Relaxed structures: Im-3m Na(110) on Fm-3m Pd(110)

8 cells of Na(110) on 9 of Pd(110), with [001] along [1-1-4]; the film is strained by −1.2% and −1.2% in the plane and +1.2% along its normal. The learned potential PET-MAD placed the film on the substrate, for up to three pairs of terminations. DFT then relaxed up to 6 Å on each side of the interface, with the rest of the substrate held and the rest of the film rigid, and the same atoms of each slab alone.

The interface (Na32Pd81), relaxed in r2SCAN+rVV10:
113
Lattice="2.7557 7.7944 0 -11.023 3.8972 0 0 0 35.84" pbc="T T F"
Pd -11.015 3.897 7.14
Pd -8.26 3.897 7.14
Pd -5.504 3.897 7.14
Pd -2.748 3.897 7.14
Pd 0.008 3.897 7.14
Pd -8.26 7.794 7.14
Pd -5.504 7.794 7.14
Pd -2.748 7.794 7.14
Pd 0.008 7.794 7.14
Pd -4.127 1.949 8.409
Pd -1.371 1.949 8.409
Pd -9.638 5.847 8.409
Pd -6.882 5.847 8.409
Pd -4.127 5.847 8.409
Pd -1.371 5.847 8.409
Pd 1.385 5.847 8.409
Pd -6.882 9.744 8.409
Pd -4.127 9.744 8.409
Pd -11.017 3.899 9.821
Pd -8.261 3.899 9.821
Pd -5.505 3.899 9.821
Pd -2.749 3.899 9.821
Pd 0.006 3.899 9.821
Pd -8.261 7.796 9.821
Pd -5.505 7.796 9.821
Pd -2.749 7.796 9.821
Pd 0.006 7.796 9.821
Pd -4.133 1.95 11.193
Pd -1.377 1.95 11.193
Pd -9.644 5.847 11.193
Pd -6.888 5.847 11.193
Pd -4.133 5.847 11.193
Pd -1.377 5.847 11.193
Pd 1.379 5.847 11.193
Pd -6.888 9.744 11.193
Pd -4.133 9.744 11.193
Pd 0 0 12.541
Pd -8.267 3.897 12.541
Pd -5.511 3.897 12.541
Pd -2.756 3.897 12.541
Pd 0 3.897 12.541
Pd -8.267 7.794 12.541
Pd -5.511 7.794 12.541
Pd -2.756 7.794 12.541
Pd 0 7.794 12.541
Pd -4.137 1.952 13.938
Pd -1.382 1.953 13.939
Pd -9.646 5.846 13.942
Pd -6.886 5.841 13.94
Pd -4.131 5.842 13.938
Pd -1.378 5.848 13.932
Pd 1.377 5.849 13.924
Pd -6.89 9.74 13.923
Pd -4.135 9.74 13.931
Pd 0.005 0.017 15.278
Pd -8.266 3.904 15.279
Pd -5.513 3.898 15.297
Pd -2.756 3.896 15.298
Pd -0.002 3.89 15.28
Pd -8.274 7.777 15.277
Pd -5.515 7.775 15.288
Pd -2.757 7.793 15.292
Pd 0.001 7.811 15.289
Pd -4.129 1.943 16.735
Pd -4.142 5.849 16.738
Pd -1.385 5.869 16.707
Pd 1.372 5.865 16.673
Pd -6.888 9.725 16.67
Pd -4.13 9.717 16.703
Pd -1.368 1.95 16.759
Pd -9.646 5.845 16.782
Pd -6.902 5.843 16.763
Pd -8.27 3.822 17.975
Pd -5.522 3.873 18.015
Pd -2.75 3.915 18.017
Pd 0.001 3.967 17.977
Pd -5.54 7.811 18.021
Pd -2.759 7.795 18.03
Pd 0.024 7.781 18.024
Pd -8.289 7.861 17.981
Pd -8.247 11.628 17.985
Na -3.781 1.945 19.71
Na -0.543 1.967 19.743
Na -7.806 5.827 19.75
Na -4.524 5.845 19.714
Na 1.315 5.837 19.726
Na -1.555 5.872 19.696
Na -6.845 9.748 19.732
Na -3.976 9.72 19.698
Na -4.186 3.836 22.742
Na -2.801 7.742 22.697
Na -6.206 6.909 22.822
Na 0.607 8.517 22.777
Na -7.615 2.988 22.902
Na -0.76 4.652 22.862
Na -9.698 5.758 22.912
Na -8.321 9.647 23.045
Na -4.876 1.873 25.883
Na -1.432 2.847 25.883
Na -10.388 3.821 25.883
Na -6.943 4.796 25.883
Na -3.498 5.77 25.883
Na -0.054 6.744 25.883
Na -9.01 7.719 25.883
Na -5.565 8.693 25.883
Na -2.12 0.902 28.875
Na -7.632 2.851 28.875
Na -4.187 3.825 28.875
Na -0.743 4.8 28.875
Na -9.699 5.774 28.875
Na -6.254 6.748 28.875
Na -2.809 7.723 28.875
Na -8.321 9.671 28.875

The strained slab of Im-3m Na(110) alone (Na32), relaxed in r2SCAN+rVV10:
32
Lattice="2.7557 7.7944 0 -11.023 3.8972 0 0 0 22.4" pbc="T T F"
Na -4.878 1.878 6.711
Na -1.433 2.852 6.711
Na -10.389 3.827 6.711
Na -6.945 4.801 6.711
Na -3.5 5.775 6.711
Na -0.055 6.75 6.711
Na -9.011 7.724 6.711
Na -5.567 8.698 6.711
Na -2.122 0.904 9.706
Na -7.634 2.852 9.706
Na -4.189 3.827 9.706
Na -0.744 4.801 9.706
Na -9.7 5.775 9.706
Na -6.256 6.75 9.706
Na -2.811 7.724 9.706
Na -8.323 9.672 9.706
Na -4.877 1.873 12.697
Na -1.432 2.847 12.697
Na -10.388 3.821 12.697
Na -6.944 4.795 12.697
Na -3.499 5.77 12.697
Na -0.054 6.744 12.697
Na -9.011 7.718 12.697
Na -5.566 8.693 12.697
Na -2.121 0.902 15.689
Na -7.632 2.851 15.689
Na -4.188 3.825 15.689
Na -0.743 4.8 15.689
Na -9.699 5.774 15.689
Na -6.255 6.748 15.689
Na -2.81 7.722 15.689
Na -8.321 9.671 15.689
